Relaxed surfaces of ZrSn2 (Fddd)

Miller indices refer to the conventional cell with roughly a = 9.6 Å, b = 5.6 Å, c = 9.9 Å. A slab's termination, or an adsorbate's site, needn't be the most stable one. Unless it was free, the lattice is the bulk crystal's, which may come from another functional.

A (011) slab (16 Sn and 8 Zr atoms), relaxed in r2SCAN:
24
Lattice="5.7324 0 0 0 9.6587 0 0 0 22.4116" pbc="T T F"
Sn 5.428 2.974 7.323
Sn 2.562 4.27 7.323
Sn 2.905 0.586 7.429
Sn 0.039 6.658 7.429
Zr 2.936 7.257 7.73
Zr 0.07 9.645 7.73
Zr 1.475 2.425 9.742
Zr 4.341 4.819 9.742
Sn 4.331 1.637 9.907
Sn 1.465 5.607 9.907
Sn 4.549 7.991 10.076
Sn 1.683 8.912 10.076
Sn 2.676 3.161 12.336
Sn 5.542 4.083 12.336
Sn 0.028 0.777 12.505
Sn 2.894 6.467 12.505
Zr 0.018 7.255 12.67
Zr 2.884 9.648 12.67
Zr 4.289 2.428 14.681
Zr 1.423 4.816 14.681
Sn 1.454 1.828 14.983
Sn 4.321 5.416 14.983
Sn 1.797 7.804 15.088
Sn 4.664 9.099 15.088

A (011) slab with H added as an adsorbate (1 H, 32 Sn and 16 Zr atoms), relaxed in r2SCAN with the first 24 atoms held:
49
Lattice="5.7324 9.6587 0 -5.7324 9.6587 0 0 0 22.4116" pbc="T T F"
Sn -0.304 2.974 6.073
Sn -0.304 12.633 6.073
Sn -3.171 13.928 6.073
Sn 2.562 13.928 6.073
Sn 0.039 6.658 6.179
Sn -2.828 10.245 6.179
Sn 2.905 10.245 6.179
Sn 0.039 16.316 6.179
Zr -2.796 7.257 6.48
Zr 2.936 7.257 6.48
Zr -5.662 9.645 6.48
Zr 0.07 9.645 6.48
Zr -1.391 4.819 8.492
Zr -4.257 12.084 8.492
Zr 1.475 12.084 8.492
Zr -1.391 14.478 8.492
Sn 1.465 5.607 8.657
Sn -1.401 11.296 8.657
Sn 4.331 11.296 8.657
Sn 1.465 15.265 8.657
Sn -1.183 7.991 8.826
Sn 4.549 7.991 8.826
Sn -4.049 8.912 8.826
Sn 1.683 8.912 8.826
Sn -0.166 4.075 11.071
Sn -3.032 12.814 11.088
Sn 2.706 12.835 11.105
Sn -0.176 13.746 11.086
Sn -2.862 6.492 11.213
Sn 0.051 0.764 11.273
Sn 2.869 6.462 11.278
Zr -2.8 9.635 11.348
Sn 0.069 10.45 11.269
Zr 0.015 7.278 11.396
Zr 2.907 9.63 11.393
Zr -0.006 16.919 11.415
Zr -1.386 12.099 13.427
Zr 1.436 14.5 13.427
Zr -1.325 2.538 13.494
Zr 1.389 4.69 13.488
Sn -1.457 5.627 13.662
Sn -4.147 11.272 13.709
Sn 1.542 11.496 13.728
Sn -1.426 15.081 13.738
Sn -3.987 7.896 13.799
Sn -1.061 9.08 13.822
Sn 1.787 7.744 13.887
Sn 4.587 9.142 13.889
H -0.003 3.664 14.463

A (011) slab with H added as an adsorbate (1 H, 32 Sn and 16 Zr atoms), relaxed in r2SCAN with the first 24 atoms held:
49
Lattice="5.7324 9.6587 0 -5.7324 9.6587 0 0 0 22.4116" pbc="T T F"
Sn -0.304 2.974 6.073
Sn -0.304 12.633 6.073
Sn -3.171 13.928 6.073
Sn 2.562 13.928 6.073
Sn 0.039 6.658 6.179
Sn -2.828 10.245 6.179
Sn 2.905 10.245 6.179
Sn 0.039 16.316 6.179
Zr -2.796 7.257 6.48
Zr 2.936 7.257 6.48
Zr -5.662 9.645 6.48
Zr 0.07 9.645 6.48
Zr -1.391 4.819 8.492
Zr -4.257 12.084 8.492
Zr 1.475 12.084 8.492
Zr -1.391 14.478 8.492
Sn 1.465 5.607 8.657
Sn -1.401 11.296 8.657
Sn 4.331 11.296 8.657
Sn 1.465 15.265 8.657
Sn -1.183 7.991 8.826
Sn 4.549 7.991 8.826
Sn -4.049 8.912 8.826
Sn 1.683 8.912 8.826
Sn -0.14 4.029 11.067
Sn -3.024 12.792 11.08
Sn 2.694 12.824 11.091
Sn -0.171 13.725 11.079
Sn 0.044 0.76 11.247
Sn -2.867 6.459 11.212
Sn 2.885 6.453 11.243
Sn 0.033 10.418 11.271
Zr -0.004 7.232 11.418
Zr -2.836 9.613 11.415
Zr 2.898 9.648 11.408
Zr 0.007 16.888 11.403
Zr 4.298 12.037 13.406
Zr -1.423 12.078 13.435
Zr 1.436 14.452 13.425
Zr 1.411 4.807 13.505
Sn -1.402 5.397 13.691
Sn -4.259 11.458 13.723
Sn 1.462 11.454 13.732
Sn -1.407 15.076 13.717
Sn -3.942 7.786 13.831
Sn 1.802 7.814 13.794
Sn 4.686 9.053 13.822
Sn -1.08 9.074 13.857
H 0.177 5.452 14.939

A (011) slab with N added as an adsorbate (1 N, 32 Sn and 16 Zr atoms), relaxed in r2SCAN with the first 24 atoms held:
49
Lattice="5.7324 9.6587 0 -5.7324 9.6587 0 0 0 22.4116" pbc="T T F"
Sn -0.304 2.974 6.073
Sn -0.304 12.633 6.073
Sn -3.171 13.928 6.073
Sn 2.562 13.928 6.073
Sn 0.039 6.658 6.179
Sn -2.828 10.245 6.179
Sn 2.905 10.245 6.179
Sn 0.039 16.316 6.179
Zr -2.796 7.257 6.48
Zr 2.936 7.257 6.48
Zr -5.662 9.645 6.48
Zr 0.07 9.645 6.48
Zr -1.391 4.819 8.492
Zr -4.257 12.084 8.492
Zr 1.475 12.084 8.492
Zr -1.391 14.478 8.492
Sn 1.465 5.607 8.657
Sn -1.401 11.296 8.657
Sn 4.331 11.296 8.657
Sn 1.465 15.265 8.657
Sn -1.183 7.991 8.826
Sn 4.549 7.991 8.826
Sn -4.049 8.912 8.826
Sn 1.683 8.912 8.826
Sn -0.157 4.055 11.113
Sn -3.023 12.806 11.075
Sn 2.683 12.807 11.088
Sn 0.024 0.748 11.203
Sn 0.03 10.438 11.246
Sn -0.184 13.825 11.155
Sn -2.741 6.439 11.275
Zr 0.087 7.262 11.34
Zr 0.128 16.935 11.287
Sn 2.98 6.497 11.424
Zr -2.823 9.598 11.355
Zr 2.879 9.636 11.436
Zr 4.32 12.03 13.419
Zr 1.541 14.47 13.441
Zr 1.645 4.682 13.552
Zr -1.483 12.249 13.557
Sn -4.313 11.179 13.658
Sn 1.469 11.458 13.725
Sn -1.278 5.399 13.754
Sn -3.944 7.843 13.768
Sn 4.618 8.959 13.832
Sn -1.085 9.111 13.813
Sn 1.593 7.753 13.982
Sn -1.146 15.491 14.107
N -2.442 13.724 14.506

A (011) slab with N added as an adsorbate (1 N, 32 Sn and 16 Zr atoms), relaxed in r2SCAN with the first 24 atoms held:
49
Lattice="5.7324 9.6587 0 -5.7324 9.6587 0 0 0 22.4116" pbc="T T F"
Sn -0.304 2.974 6.073
Sn -0.304 12.633 6.073
Sn -3.171 13.928 6.073
Sn 2.562 13.928 6.073
Sn 0.039 6.658 6.179
Sn -2.828 10.245 6.179
Sn 2.905 10.245 6.179
Sn 0.039 16.316 6.179
Zr -2.796 7.257 6.48
Zr 2.936 7.257 6.48
Zr -5.662 9.645 6.48
Zr 0.07 9.645 6.48
Zr -1.391 4.819 8.492
Zr -4.257 12.084 8.492
Zr 1.475 12.084 8.492
Zr -1.391 14.478 8.492
Sn 1.465 5.607 8.657
Sn -1.401 11.296 8.657
Sn 4.331 11.296 8.657
Sn 1.465 15.265 8.657
Sn -1.183 7.991 8.826
Sn 4.549 7.991 8.826
Sn -4.049 8.912 8.826
Sn 1.683 8.912 8.826
Sn -0.164 4.065 11.052
Sn -3.024 12.755 11.107
Sn 2.709 12.827 11.135
Sn -0.181 13.73 11.082
Sn 2.878 6.448 11.245
Sn -2.875 6.463 11.171
Sn 0.075 0.739 11.316
Zr -2.771 9.58 11.329
Sn 0.092 10.42 11.316
Zr 0.021 7.246 11.424
Zr 2.926 9.621 11.364
Zr -0.01 16.888 11.404
Zr 1.412 14.524 13.415
Zr 1.334 4.707 13.513
Zr -1.344 12.098 13.454
Zr -1.264 2.641 13.592
Sn -4.066 11.181 13.74
Sn -1.51 5.78 13.791
Sn 1.856 7.78 13.835
Sn -4.1 7.989 13.792
Sn 1.583 11.486 13.757
Sn -1.432 15.068 13.758
Sn -1.107 9.06 13.87
Sn 4.517 9.208 13.968
N -0.267 4.105 14.556

A (011) slab (32 Sn and 16 Zr atoms), relaxed in r2SCAN with the first 24 atoms held:
48
Lattice="5.7324 9.6587 0 -5.7324 9.6587 0 0 0 22.4116" pbc="T T F"
Sn -0.304 2.974 6.073
Sn -0.304 12.633 6.073
Sn -3.171 13.928 6.073
Sn 2.562 13.928 6.073
Sn 0.039 6.658 6.179
Sn -2.828 10.245 6.179
Sn 2.905 10.245 6.179
Sn 0.039 16.316 6.179
Zr -2.796 7.257 6.48
Zr 2.936 7.257 6.48
Zr -5.662 9.645 6.48
Zr 0.07 9.645 6.48
Zr -1.391 4.819 8.492
Zr -4.257 12.084 8.492
Zr 1.475 12.084 8.492
Zr -1.391 14.478 8.492
Sn 1.465 5.607 8.657
Sn -1.401 11.296 8.657
Sn 4.331 11.296 8.657
Sn 1.465 15.265 8.657
Sn -1.183 7.991 8.826
Sn 4.549 7.991 8.826
Sn -4.049 8.912 8.826
Sn 1.683 8.912 8.826
Sn -0.182 4.075 11.083
Sn -3.048 12.824 11.083
Sn 2.684 12.822 11.084
Sn -0.181 13.735 11.082
Sn 0.039 10.443 11.25
Sn 0.039 0.784 11.25
Sn -2.827 6.457 11.25
Sn 2.905 6.457 11.251
Zr 0.028 7.254 11.409
Zr -2.837 9.646 11.409
Zr 2.894 9.645 11.41
Zr 0.029 16.913 11.409
Zr -1.427 2.432 13.428
Zr 1.44 4.807 13.428
Zr -1.426 12.094 13.427
Zr 1.439 14.466 13.427
Sn -1.393 5.418 13.73
Sn -4.259 11.48 13.728
Sn 1.473 11.48 13.73
Sn -1.393 15.082 13.73
Sn -3.915 7.8 13.828
Sn 1.814 7.8 13.828
Sn -1.049 9.101 13.828
Sn 4.681 9.097 13.827
